Relaxed surfaces of KNaLa2V2O8 (P4mm)

Miller indices refer to the conventional cell with roughly a = 3.8 Å, c = 12.8 Å. A slab's termination, or an adsorbate's site, needn't be the most stable one. Unless it was free, the lattice is the bulk crystal's, which may come from another functional.

A (001) slab (2 K, 4 La, 2 Na, 16 O and 4 V atoms), relaxed in r2SCAN with the first 8 atoms held:
28
Lattice="5.3862 0 0 0 5.3862 0 0 0 26.0322" pbc="T T F"
La 0 0 11.52
La 2.693 2.693 11.52
O 2.693 0 11.962
O 0 2.693 11.962
O 0 0 13.89
O 2.693 2.693 13.89
La 2.693 0 14.376
La 0 2.693 14.376
O 2.693 0 7.802
O 0 2.693 7.802
Na 0 0 8.002
Na 2.693 2.693 8.002
V 2.693 0 9.464
V 0 2.693 9.464
O 1.347 1.347 9.862
O 4.04 1.347 9.862
O 1.347 4.04 9.862
O 4.04 4.04 9.862
O 1.347 1.347 16.012
O 4.04 1.347 16.012
O 1.347 4.04 16.012
O 4.04 4.04 16.012
V 0 0 16.401
V 2.693 2.693 16.401
O 0 0 18.081
O 2.693 2.693 18.081
K 2.693 0 18.236
K 0 2.693 18.236

A (110) slab (4 K, 8 La, 4 Na, 32 O and 8 V atoms), relaxed in r2SCAN:
56
Lattice="5.3862 0 0 0 12.9793 0 0 0 26.4124" pbc="T T F"
O 3.984 2.89 7.977
O 4.125 9.881 8.056
K 0.048 5.292 8.54
O 2.723 5.162 9.021
V 2.916 3.471 9.175
Na 2.583 7.607 9.339
O 0.138 7.733 9.32
V 5.212 9.412 9.28
La 2.812 11.604 9.33
La 0.047 1.405 9.354
O 2.519 0.906 9.478
O 5.193 12.13 9.523
O 1.32 3.188 10.418
O 1.435 9.929 10.372
O 4.036 3.09 10.611
O 4.109 9.814 10.702
V 0.061 3.615 11.848
O 0.019 5.278 11.837
K 2.72 5.269 11.793
Na 0.009 7.725 11.82
O 2.581 7.791 11.844
O 0.057 1.013 11.893
La 2.679 1.485 11.904
V 2.624 9.459 11.882
La 5.386 11.562 11.897
O 2.719 11.996 11.875
O 1.2 9.834 13.114
O 1.42 3.195 13.163
O 4.113 3.195 13.253
O 3.893 9.835 13.301
O 2.747 1.013 14.523
La 5.373 1.485 14.512
V 5.316 9.458 14.533
La 2.692 11.562 14.519
O 0.026 11.996 14.541
V 2.755 3.615 14.567
K 0.027 5.269 14.621
O 2.712 5.278 14.578
Na 2.705 7.726 14.594
O 5.271 7.791 14.571
O 1.416 9.814 15.713
O 1.343 3.091 15.806
O 4.014 3.188 15.997
O 4.128 9.929 16.043
O 5.212 0.905 16.938
O 2.499 12.13 16.893
La 2.739 1.406 17.062
Na 5.274 7.609 17.077
O 2.83 7.732 17.097
V 2.518 9.411 17.136
La 0.119 11.603 17.086
V 0.223 3.472 17.24
O 0.028 5.164 17.396
K 2.74 5.293 17.878
O 1.29 2.891 18.439
O 1.43 9.88 18.359

A (100) slab (6 K, 12 La, 6 Na, 48 O and 12 V atoms), relaxed in r2SCAN with the first 28 atoms held:
84
Lattice="7.6172 0 0 0 12.9793 0 0 0 25.1615" pbc="T T F"
La 1.904 1.417 11.629
La 5.713 1.417 11.629
O 0 3.042 11.629
O 3.809 3.042 11.629
K 1.904 5.253 11.629
K 5.713 5.253 11.629
O 1.904 7.84 11.629
O 5.713 7.84 11.629
V 1.904 9.517 11.629
V 5.713 9.517 11.629
O 0 9.886 11.629
O 3.809 9.886 11.629
O 1.904 11.982 11.629
O 5.713 11.982 11.629
O 0 0.93 13.533
O 3.809 0.93 13.533
O 1.904 3.042 13.533
O 5.713 3.042 13.533
V 0 3.454 13.533
V 3.809 3.454 13.533
O 0 5.13 13.533
O 3.809 5.13 13.533
Na 0 7.936 13.533
Na 3.809 7.936 13.533
O 1.904 9.886 13.533
O 5.713 9.886 13.533
La 0 11.54 13.533
La 3.809 11.54 13.533
K 1.897 5.117 7.63
K 5.705 5.117 7.63
O 0.046 9.754 7.727
O 3.855 9.754 7.727
O 3.805 2.908 7.753
O 7.613 2.908 7.753
La 1.9 1.415 8.007
La 5.709 1.415 8.007
O 1.908 7.674 8.012
O 5.717 7.674 8.012
V 1.759 9.339 7.965
V 5.568 9.339 7.965
O 1.899 12.199 8.269
O 5.707 12.199 8.269
O 3.802 5.112 9.606
O 7.611 5.112 9.606
O 1.9 3.079 9.714
O 5.709 3.079 9.714
V 3.805 3.428 9.677
V 7.614 3.428 9.677
Na 3.739 7.67 9.706
Na 7.548 7.67 9.706
O 1.938 9.821 9.714
O 5.747 9.821 9.714
La 3.801 11.568 9.661
La 7.61 11.568 9.661
O 3.803 1.036 9.764
O 7.611 1.036 9.764
K 1.886 5.27 15.417
K 5.695 5.27 15.417
O 3.806 9.832 15.443
O 7.615 9.832 15.443
O 1.901 11.874 15.383
O 5.709 11.874 15.383
La 1.898 1.372 15.519
La 5.707 1.372 15.519
O 0.031 3.166 15.484
O 3.84 3.166 15.484
O 1.901 7.845 15.498
O 5.709 7.845 15.498
V 1.902 9.545 15.477
V 5.71 9.545 15.477
O 3.807 0.708 16.874
O 7.616 0.708 16.874
Na 3.805 7.674 17.03
Na 7.613 7.674 17.03
La 3.806 11.492 17.176
La 7.615 11.492 17.176
V 3.668 3.599 17.275
V 7.477 3.6 17.275
O 0.003 5.263 17.362
O 3.811 5.263 17.362
O 1.902 10.035 17.375
O 5.711 10.035 17.375
O 1.959 3.145 17.481
O 5.768 3.145 17.481

A (101) slab (6 K, 12 La, 6 Na, 48 O and 12 V atoms), relaxed in r2SCAN with the first 32 atoms held:
84
Lattice="7.6172 0 0 3.8086 13.5265 0 0 0 26.5038" pbc="T T F"
O 3.809 1.31 11.375
O 7.617 1.31 11.375
O 5.713 8.414 11.475
O 9.522 8.414 11.475
La 3.809 10 11.94
La 7.617 10 11.94
K 1.904 3.432 11.997
K 5.713 3.432 11.997
O 3.809 12.274 12.607
O 7.617 12.274 12.607
O 1.904 5.914 12.726
O 5.713 5.914 12.726
O 1.904 0.774 13.202
O 5.713 0.774 13.202
V 5.713 7.523 13.198
V 9.522 7.523 13.198
V 3.809 1.17 13.318
V 7.617 1.17 13.318
O 3.809 7.877 13.302
O 7.617 7.877 13.302
O 3.809 2.778 13.79
O 7.617 2.778 13.79
O 5.713 9.889 13.892
O 9.522 9.889 13.892
Na 3.809 5.47 14.58
Na 7.617 5.47 14.58
La 5.713 12.205 14.572
La 9.522 12.205 14.572
O 3.809 0.238 15.029
O 7.617 0.238 15.029
O 5.713 7.341 15.129
O 9.522 7.341 15.129
O 5.711 9.768 7.908
O 9.52 9.768 7.908
K 1.972 4.548 8.295
K 5.78 4.548 8.295
La 3.808 11.001 8.461
La 7.617 11 8.461
O 5.713 6.948 9.178
O 9.522 6.948 9.178
O 1.965 1.667 9.3
O 5.774 1.667 9.3
O 3.823 13.175 9.304
O 7.631 13.175 9.304
V 5.713 8.595 9.461
V 9.522 8.595 9.461
V 3.688 1.845 9.603
V 7.497 1.845 9.602
O 3.897 3.555 9.637
O 7.705 3.554 9.637
O 3.808 8.965 9.657
O 7.616 8.965 9.657
O 5.709 10.907 10.35
O 9.518 10.907 10.35
Na 3.815 6.76 10.847
Na 7.623 6.76 10.848
La 5.687 13.173 10.936
La 9.496 13.173 10.936
La 3.788 9.007 15.582
La 7.597 9.007 15.582
K 1.915 2.308 15.69
K 5.723 2.308 15.69
O 3.807 11.238 16.154
O 7.616 11.238 16.154
O 2.005 5.003 16.774
O 5.813 5.003 16.774
V 5.6 6.76 16.879
V 9.409 6.76 16.879
O 5.715 13.222 16.862
O 9.524 13.222 16.862
V 3.812 0.107 17.078
V 7.62 0.107 17.078
O 3.872 6.881 17.152
O 7.681 6.881 17.152
O 5.729 8.93 17.215
O 9.538 8.93 17.215
O 3.818 1.726 17.48
O 7.627 1.726 17.48
Na 3.88 4.136 17.72
Na 7.689 4.137 17.72
La 5.716 11.185 18.04
La 9.524 11.185 18.04
O 3.811 12.399 18.588
O 7.619 12.399 18.588
